Relaxed surfaces of LaFeGe2O7 (P21/c)

Miller indices refer to the conventional cell with roughly a = 7.4 Å, b = 6.7 Å, c = 13.2 Å, beta = 117.3°. A slab's termination, or an adsorbate's site, needn't be the most stable one. Unless it was free, the lattice is the bulk crystal's, which may come from another functional.

A (100) slab (16 Fe, 32 Ge, 16 La and 112 O atoms), relaxed in r2SCAN+U:
176
Lattice="13.3534 0 0 6.6767 13.1132 0 0 0 28.5678" pbc="T T F"
O 2.386 0.835 7.979
O 9.063 0.835 7.979
O 7.627 7.391 7.979
O 14.304 7.391 7.979
O 6.365 2.169 8.807
O 13.042 2.17 8.807
O 10.325 8.726 8.806
O 17.002 8.726 8.806
O 8.018 4.332 8.925
O 14.694 4.332 8.926
O 8.672 10.888 8.922
O 15.349 10.889 8.922
Ge 1.086 1.11 9.064
Ge 7.763 1.11 9.064
O 4.249 3.654 9.093
O 10.926 3.654 9.093
Ge 8.927 7.666 9.063
Ge 15.604 7.666 9.063
O 5.764 10.21 9.094
O 12.441 10.21 9.094
Fe 6.236 3.974 9.319
Fe 12.913 3.974 9.319
Fe 10.454 10.53 9.319
Fe 17.131 10.53 9.319
La 4.212 1.107 9.372
La 10.889 1.107 9.372
O 3.371 6.287 9.369
O 10.048 6.287 9.369
La 5.801 7.663 9.372
La 12.478 7.663 9.372
O 6.643 12.843 9.371
O 13.319 12.843 9.371
Ge 2.888 4.604 9.681
Ge 9.564 4.605 9.681
Ge 7.127 11.161 9.68
Ge 13.804 11.161 9.68
O 1.976 1.625 10.48
O 8.652 1.625 10.48
O 8.038 8.181 10.479
O 14.715 8.181 10.479
O 5.908 5.359 10.598
O 12.584 5.359 10.598
O 10.781 11.915 10.597
O 17.458 11.915 10.597
O 2.676 4.423 11.429
O 9.352 4.424 11.428
O 7.338 10.978 11.428
O 14.015 10.978 11.428
O 4.505 1.762 11.609
O 11.182 1.762 11.609
O 5.509 8.318 11.61
O 12.186 8.319 11.61
Ge 6.115 5.216 12.344
Ge 12.791 5.216 12.344
Ge 10.576 11.773 12.344
Ge 17.253 11.773 12.344
O 6.629 3.505 12.613
O 13.306 3.505 12.613
O 10.062 10.061 12.614
O 16.739 10.061 12.614
La 2.302 2.215 12.718
La 8.979 2.215 12.718
La 7.713 8.771 12.717
La 14.389 8.771 12.717
O 7.455 6.233 12.8
O 14.131 6.233 12.8
O 9.237 12.79 12.801
O 15.914 12.79 12.801
Ge 5.592 2.078 12.904
Ge 12.268 2.079 12.903
Fe 9.394 5.658 12.869
Fe 16.071 5.658 12.869
Ge 4.424 8.635 12.904
Ge 11.1 8.635 12.904
Fe 7.297 12.214 12.868
Fe 13.974 12.214 12.868
O 6.924 0.973 12.995
O 13.6 0.972 12.995
O 9.768 7.529 12.996
O 16.445 7.529 12.996
O 4.651 5.312 13.282
O 11.328 5.312 13.282
O 12.04 11.87 13.281
O 18.717 11.87 13.281
O 4.441 2.302 14.232
O 11.117 2.302 14.232
O 5.575 8.859 14.233
O 12.252 8.859 14.233
O 8.913 4.421 14.335
O 15.59 4.421 14.336
O 7.778 10.978 14.335
O 14.455 10.978 14.335
O 2.025 1.411 15.285
O 8.702 1.411 15.285
O 7.99 7.966 15.287
O 14.666 7.966 15.287
O 6.43 5.751 15.572
O 13.107 5.751 15.573
O 10.262 12.307 15.572
O 16.939 12.307 15.572
Fe 3.959 1.066 15.699
Fe 10.636 1.065 15.699
Ge 7.762 4.645 15.664
Ge 14.439 4.645 15.664
Fe 6.056 7.622 15.7
Fe 12.733 7.622 15.7
Ge 8.93 11.201 15.663
Ge 15.606 11.201 15.663
O 5.899 0.49 15.768
O 12.575 0.49 15.768
O 4.116 7.047 15.766
O 10.793 7.047 15.766
La 4.374 4.509 15.85
La 11.051 4.509 15.85
La 5.641 11.065 15.85
La 12.318 11.066 15.85
O 6.724 3.219 15.955
O 13.401 3.219 15.955
O 9.968 9.775 15.954
O 16.645 9.775 15.954
Ge 7.239 1.507 16.224
Ge 13.915 1.507 16.224
Ge 9.454 8.063 16.224
Ge 16.131 8.064 16.224
O 8.848 4.961 16.959
O 15.524 4.961 16.959
O 7.844 11.518 16.958
O 14.521 11.518 16.958
O 4.001 2.3 17.139
O 10.677 2.3 17.139
O 6.015 8.858 17.14
O 12.692 8.858 17.14
O 0.769 1.365 17.97
O 7.445 1.365 17.97
O 9.249 7.921 17.97
O 15.926 7.921 17.97
O 4.701 5.099 18.088
O 11.378 5.099 18.088
O 11.992 11.655 18.089
O 18.668 11.655 18.089
Ge 3.789 2.119 18.887
Ge 10.466 2.119 18.887
Ge 6.226 8.676 18.887
Ge 12.903 8.676 18.887
O 3.305 0.436 19.199
O 9.982 0.436 19.198
Fe 7.117 2.75 19.249
Fe 13.794 2.749 19.248
La 9.141 5.617 19.196
La 15.818 5.617 19.196
O 6.711 6.993 19.197
O 13.387 6.993 19.197
Fe 9.576 9.306 19.249
Fe 16.253 9.306 19.249
La 7.552 12.173 19.196
La 14.229 12.173 19.196
O 2.428 3.07 19.475
O 9.104 3.07 19.474
Ge 5.59 5.613 19.504
Ge 12.267 5.613 19.503
O 7.589 9.626 19.474
O 14.266 9.626 19.473
Ge 11.103 12.17 19.505
Ge 17.779 12.17 19.505
O 5.336 2.392 19.643
O 12.012 2.392 19.642
O 4.681 8.948 19.646
O 11.358 8.948 19.646
O 6.988 4.554 19.761
O 13.665 4.554 19.76
O 9.705 11.11 19.761
O 16.382 11.11 19.761
O 4.291 5.888 20.589
O 10.968 5.888 20.589
O 12.403 12.445 20.589
O 19.08 12.445 20.589

A (10-1) slab (16 Fe, 32 Ge, 16 La and 112 O atoms), relaxed in r2SCAN+U:
176
Lattice="11.7303 0 0 0 13.3534 0 0 0 31.0779" pbc="T T F"
O 3.078 2.34 7.981
O 3.078 9.017 7.981
O 3.256 5.448 8.084
O 3.256 12.124 8.084
Fe 2.953 0.572 8.587
Fe 2.953 7.249 8.587
O 11.689 2.706 8.761
Ge 3.481 3.846 8.823
O 11.689 9.382 8.761
Ge 3.481 10.522 8.823
O 6.946 5.681 8.936
O 6.946 12.358 8.936
O 5.116 3.465 9.436
O 10.682 6.576 9.423
O 5.116 10.142 9.436
O 10.682 13.252 9.423
Ge 11.491 1.352 9.793
Ge 11.491 8.029 9.793
Ge 6.544 4.402 10.008
Ge 6.544 11.078 10.008
O 1.444 0.464 10.071
La 11.604 4.585 10.081
O 1.444 7.141 10.071
La 11.604 11.262 10.081
O 3.992 0.803 10.16
La 6.434 0.849 10.213
O 2.389 4.024 10.218
O 3.992 7.48 10.16
La 6.434 7.526 10.213
O 2.389 10.701 10.218
O 7.606 3.018 10.37
O 7.606 9.694 10.37
O 10.922 2.268 11.254
O 10.922 8.945 11.255
Ge 2.735 0.675 11.394
Ge 2.735 7.351 11.394
O 8.519 0.755 11.474
O 6.217 5.301 11.475
O 8.519 7.432 11.474
O 6.217 11.978 11.475
O 9.562 4.632 11.568
O 9.562 11.309 11.568
Fe 9.029 2.678 11.665
Fe 9.029 9.354 11.665
Fe 2.68 4.012 12.079
Fe 2.68 10.689 12.079
O 2.172 2.059 12.262
O 3.146 5.954 12.338
O 2.172 8.736 12.262
O 3.146 12.631 12.338
Ge 9.098 6.089 12.422
Ge 9.098 12.766 12.422
O 5.639 1.156 12.473
O 0.817 4.544 12.509
O 5.639 7.832 12.473
O 0.816 11.221 12.509
O 4.221 3.615 13.134
O 10.669 6.637 13.124
O 4.221 10.292 13.133
O 10.669 13.314 13.124
O 9.197 2.562 13.574
La 5.419 5.653 13.632
O 9.197 9.239 13.574
La 5.419 12.329 13.632
Ge 5.177 2.269 13.696
Ge 5.177 8.946 13.696
La 0.03 2.365 13.786
Ge 0.253 5.645 13.794
O 8.012 5.814 13.772
La 0.03 9.042 13.786
Ge 0.253 12.322 13.794
O 8.012 12.491 13.772
O 6.504 3.285 14.302
O 6.504 9.962 14.302
O 1.165 0.322 14.374
O 1.165 6.999 14.374
O 4.575 1.123 14.914
Ge 8.101 2.736 14.941
O 4.575 7.8 14.914
Ge 8.101 9.413 14.941
O 11.584 4.517 15.01
O 11.584 11.194 15.01
O 2.212 2.641 15.129
O 2.212 9.318 15.129
O 3.234 5.437 15.344
O 3.235 12.114 15.344
Fe 2.719 0.701 15.42
Fe 2.719 7.377 15.42
O 7.667 1.24 15.734
Fe 8.182 5.976 15.658
O 7.667 7.917 15.734
Fe 8.182 12.653 15.658
O 8.69 4.036 15.949
O 8.689 10.712 15.949
O 11.048 2.16 16.068
Ge 2.8 3.94 16.137
O 11.048 8.836 16.068
Ge 2.8 10.617 16.137
O 6.326 5.553 16.164
O 6.326 12.23 16.164
O 9.736 6.355 16.704
O 9.736 13.031 16.704
O 4.397 3.391 16.776
O 4.397 10.068 16.776
O 2.889 0.862 17.306
Ge 10.648 1.031 17.284
La 10.872 4.311 17.292
O 2.889 7.539 17.306
Ge 10.649 7.708 17.284
La 10.872 10.988 17.292
La 5.482 1.024 17.446
Ge 5.724 4.408 17.382
La 5.482 7.701 17.446
Ge 5.724 11.084 17.382
O 1.704 4.115 17.504
O 1.704 10.791 17.504
O 6.681 3.062 17.944
O 6.681 9.739 17.944
O 0.232 0.039 17.954
O 0.232 6.716 17.954
O 10.085 2.132 18.569
O 5.262 5.521 18.604
O 10.085 8.809 18.569
O 5.262 12.198 18.604
Ge 1.804 0.587 18.656
O 7.755 0.722 18.74
Ge 1.804 7.264 18.656
O 7.755 7.399 18.739
O 8.73 4.618 18.816
O 8.73 11.294 18.816
Fe 8.221 2.665 18.999
Fe 8.222 9.341 18.999
Fe 1.873 3.999 19.413
Fe 1.873 10.676 19.413
O 1.339 2.045 19.51
O 1.339 8.721 19.51
O 4.684 1.375 19.603
O 2.382 5.922 19.604
O 4.684 8.052 19.603
O 2.382 12.598 19.604
Ge 8.167 6.002 19.684
Ge 8.167 12.679 19.684
O 11.71 4.409 19.823
O 11.71 11.085 19.823
O 3.295 3.659 20.708
O 3.295 10.336 20.708
O 8.512 2.653 20.86
La 4.467 5.828 20.865
O 6.909 5.874 20.918
O 8.512 9.329 20.86
La 4.467 12.504 20.865
O 6.909 12.55 20.918
La 11.027 2.092 20.997
O 9.457 6.213 21.007
La 11.027 8.768 20.997
O 9.457 12.889 21.007
Ge 4.357 2.275 21.07
Ge 4.357 8.952 21.07
Ge 11.141 5.325 21.285
Ge 11.141 12.001 21.285
O 5.785 3.211 21.642
O 5.785 9.888 21.642
O 0.22 0.101 21.655
O 0.22 6.778 21.655
O 3.956 0.996 22.142
O 3.956 7.672 22.142
Ge 7.42 2.831 22.255
O 10.942 3.971 22.317
Ge 7.42 9.508 22.255
O 10.942 10.648 22.317
Fe 7.948 6.105 22.491
Fe 7.948 12.781 22.491
O 7.646 1.229 22.994
O 7.646 7.906 22.994
O 7.823 4.336 23.097
O 7.823 11.013 23.097

A (10-2) slab (16 Fe, 32 Ge, 16 La and 112 O atoms), relaxed in r2SCAN+U:
176
Lattice="13.3534 0 0 -6.6767 14.5211 0 0 0 26.9382" pbc="T T F"
O 0.116 0.158 7.885
O 6.792 0.158 7.885
O 4.009 1.431 7.922
O 10.686 1.431 7.922
O 3.222 7.419 7.885
O 9.899 7.419 7.885
O -0.671 8.691 7.922
O 6.006 8.691 7.922
O 4.15 4.602 8.58
O 10.826 4.602 8.58
O -0.812 11.861 8.581
O 5.865 11.861 8.581
Ge 5.389 0.745 8.684
Ge 12.066 0.745 8.684
Ge -2.051 8.006 8.685
Ge 4.625 8.006 8.685
La 2.071 0.727 8.931
La 8.748 0.727 8.931
O 1.155 5.284 8.935
O 7.832 5.284 8.935
La 1.266 7.987 8.931
La 7.943 7.987 8.931
O -4.494 12.547 8.934
O 2.182 12.547 8.934
Fe -0.815 5 9.196
Fe 5.862 5.001 9.196
Fe -2.523 12.261 9.196
Fe 4.153 12.261 9.196
Ge 2.701 4.655 9.553
Ge 9.377 4.655 9.553
Ge 0.638 11.916 9.553
Ge 7.314 11.916 9.553
O -1.074 6.822 9.695
O 5.603 6.822 9.695
O -2.265 14.082 9.694
O 4.412 14.082 9.694
O -0.291 1.78 9.829
O 6.385 1.78 9.829
O -3.047 9.04 9.83
O 3.629 9.04 9.83
O 2.418 3.038 10.212
O 9.095 3.038 10.212
O 0.921 10.299 10.213
O 7.597 10.299 10.213
O -0.871 4.297 10.933
O 5.806 4.297 10.933
O 3.152 5.753 10.922
O 9.829 5.753 10.922
O -2.468 11.558 10.934
O 4.208 11.558 10.934
O 0.186 13.013 10.923
O 6.862 13.013 10.923
Ge -0.683 2.598 11.359
Ge 5.994 2.598 11.359
Ge -2.656 9.859 11.36
Ge 4.021 9.859 11.36
O 2.145 0.445 11.49
O 8.821 0.445 11.49
O 1.193 7.705 11.49
O 7.87 7.705 11.49
O 4.53 1.805 11.888
O 11.207 1.805 11.888
O -1.191 9.068 11.889
O 5.485 9.068 11.889
Fe 2.608 2.32 11.97
Fe 9.285 2.32 11.97
Fe 0.729 9.58 11.97
Fe 7.406 9.58 11.97
La -0.948 6.412 12.248
La 5.729 6.412 12.248
La -2.391 13.673 12.248
La 4.286 13.673 12.248
Ge 2.303 6.538 12.264
Ge 8.98 6.538 12.263
Ge -5.642 13.798 12.264
Ge 1.035 13.798 12.264
O 0.67 2.54 12.471
O 7.347 2.54 12.471
O -4.007 9.799 12.472
O 2.669 9.799 12.472
O 1.186 5.562 13.109
O 7.863 5.562 13.109
O -4.525 12.822 13.109
O 2.152 12.822 13.109
O -3.014 7.019 13.239
O 3.662 7.019 13.239
O -0.324 14.28 13.239
O 6.352 14.28 13.239
O 3.014 3.126 13.7
O 9.691 3.126 13.7
O 0.324 10.387 13.7
O 7.001 10.387 13.7
O -1.186 4.584 13.83
O 5.491 4.584 13.83
O -2.152 11.845 13.829
O 4.525 11.845 13.829
O 4.007 0.347 14.466
O 10.684 0.347 14.466
O -0.67 7.605 14.468
O 6.007 7.605 14.468
Ge 4.374 3.608 14.675
Ge 11.05 3.608 14.675
La 0.948 3.734 14.69
La 7.624 3.734 14.69
Ge -1.035 10.869 14.675
Ge 5.642 10.869 14.675
La -4.286 10.994 14.69
La 2.391 10.994 14.69
Fe 5.947 0.566 14.969
Fe 12.624 0.566 14.969
O 1.191 1.078 15.05
O 7.868 1.078 15.05
Fe -2.608 7.826 14.968
Fe 4.068 7.826 14.968
O 2.147 8.34 15.05
O 8.823 8.34 15.05
O 5.484 2.441 15.448
O 12.161 2.441 15.448
O -2.145 9.701 15.448
O 4.532 9.701 15.448
Ge 2.656 0.287 15.578
Ge 9.333 0.287 15.578
Ge 0.683 7.548 15.579
Ge 7.36 7.548 15.579
O 3.525 4.393 16.016
O 10.201 4.393 16.016
O 0.871 5.849 16.005
O 7.548 5.849 16.005
O -0.186 11.654 16.015
O 6.491 11.654 16.015
O -4.208 13.109 16.005
O 2.468 13.109 16.005
O -2.418 7.108 16.726
O 4.259 7.108 16.726
O -0.921 14.368 16.725
O 5.756 14.368 16.725
O 3.047 1.106 17.108
O 9.724 1.106 17.108
O 0.291 8.366 17.109
O 6.968 8.366 17.109
O 1.074 3.324 17.243
O 7.75 3.324 17.243
O -4.412 10.585 17.244
O 2.265 10.585 17.244
Ge 3.976 5.491 17.385
Ge 10.653 5.491 17.385
Ge -0.638 12.751 17.385
Ge 6.039 12.751 17.385
Fe 0.815 5.145 17.742
Fe 7.492 5.145 17.742
Fe -4.153 12.406 17.742
Fe 2.523 12.406 17.742
La 5.41 2.158 18.007
La 12.087 2.158 18.007
O -1.155 4.862 18.003
O 5.522 4.862 18.003
La -2.071 9.419 18.007
La 4.605 9.419 18.007
O -2.182 12.119 18.004
O 4.494 12.119 18.004
Ge 2.051 2.14 18.254
Ge 8.728 2.14 18.254
Ge 1.288 9.4 18.254
Ge 7.964 9.4 18.254
O 2.527 5.544 18.358
O 9.204 5.544 18.358
O -5.865 12.806 18.357
O 0.812 12.806 18.357
O 0.671 1.455 19.016
O 7.348 1.455 19.016
O 2.668 8.715 19.016
O 9.345 8.715 19.016
O 3.455 2.727 19.053
O 10.131 2.727 19.053
O -0.116 9.987 19.054
O 6.561 9.987 19.054

A (001) slab (8 Fe, 16 Ge, 8 La and 56 O atoms), relaxed in r2SCAN+U:
88
Lattice="9.919 0 0 -0.9305 9.8752 0 0 0 26.8866" pbc="T T F"
O 6.632 0.198 7.286
O 1.207 5.136 7.286
Fe 7.295 1.96 7.775
Fe 1.87 6.898 7.775
O 9.113 2.711 7.854
O 3.689 7.649 7.853
O 6.423 3.48 7.976
O 0.998 8.417 7.976
Ge 0.098 4.154 8.177
Ge 4.592 9.092 8.177
O 4.331 0.432 8.872
O 8.825 5.369 8.872
O 1.042 3.703 9.67
O 5.536 8.641 9.67
O 6.821 1.571 9.807
O 1.397 6.508 9.807
Ge 5.065 1.523 10.076
La 6.919 4.15 10.084
Ge -0.359 6.461 10.076
La 1.495 9.087 10.084
O 4.57 3.155 10.242
O 9.064 8.093 10.241
O 0.86 0.886 10.491
O 5.354 5.824 10.491
La 8.476 0.001 10.876
La 3.051 4.939 10.876
Ge 0.69 2.539 10.961
Ge 5.184 7.476 10.961
O 4.462 0.591 11.471
O 8.912 2.517 11.455
O 8.956 5.528 11.471
O 3.487 7.454 11.455
O 1.969 3.11 12.001
O 6.463 8.048 12.001
O 6.864 1.089 12.736
O 1.439 6.026 12.736
O 6.772 4.025 12.763
O 1.347 8.962 12.763
Ge 5.219 0.608 13.095
O 4.004 4.449 13.093
Ge -0.205 5.545 13.094
O 8.499 9.387 13.093
Fe 8.023 2.662 13.196
Fe 2.598 7.6 13.196
Fe 2.861 2.846 13.683
Fe 7.356 7.783 13.683
O 9.514 3.95 13.786
Ge 5.573 4.8 13.786
O 4.089 8.888 13.786
Ge 0.148 9.738 13.786
O 1.402 1.544 14.146
O 4.335 1.728 14.118
O 5.896 6.482 14.146
O 8.829 6.665 14.118
O 8.37 1.799 14.879
O 2.945 6.737 14.879
O 2.632 3.718 15.424
O 5.626 4.044 15.41
O 7.127 8.656 15.424
O 0.202 8.982 15.41
Ge 7.92 0.472 15.918
Ge 2.495 5.409 15.918
La 0.17 3.048 16.003
La 4.664 7.985 16.003
O 6.26 0.486 16.388
O 0.835 5.424 16.388
O 8.17 4.393 16.639
O 2.745 9.33 16.639
La 4.446 1.888 16.795
Ge 6.499 4.733 16.804
La 8.94 6.825 16.795
Ge 1.074 9.67 16.804
O 1.887 1.548 17.073
O 6.381 6.486 17.073
O 9.047 0.93 17.209
O 3.622 5.868 17.21
O 5.481 3.899 18.009
O 0.056 8.837 18.009
Ge 9.584 0.034 18.703
Ge 4.159 4.971 18.703
O 3.825 1.331 18.904
O 8.32 6.268 18.905
O 2.807 3.936 19.028
O 7.301 8.874 19.028
Fe 2.23 2.056 19.104
Fe 6.724 6.993 19.104
O 0.538 1.23 19.594
O 5.032 6.167 19.594
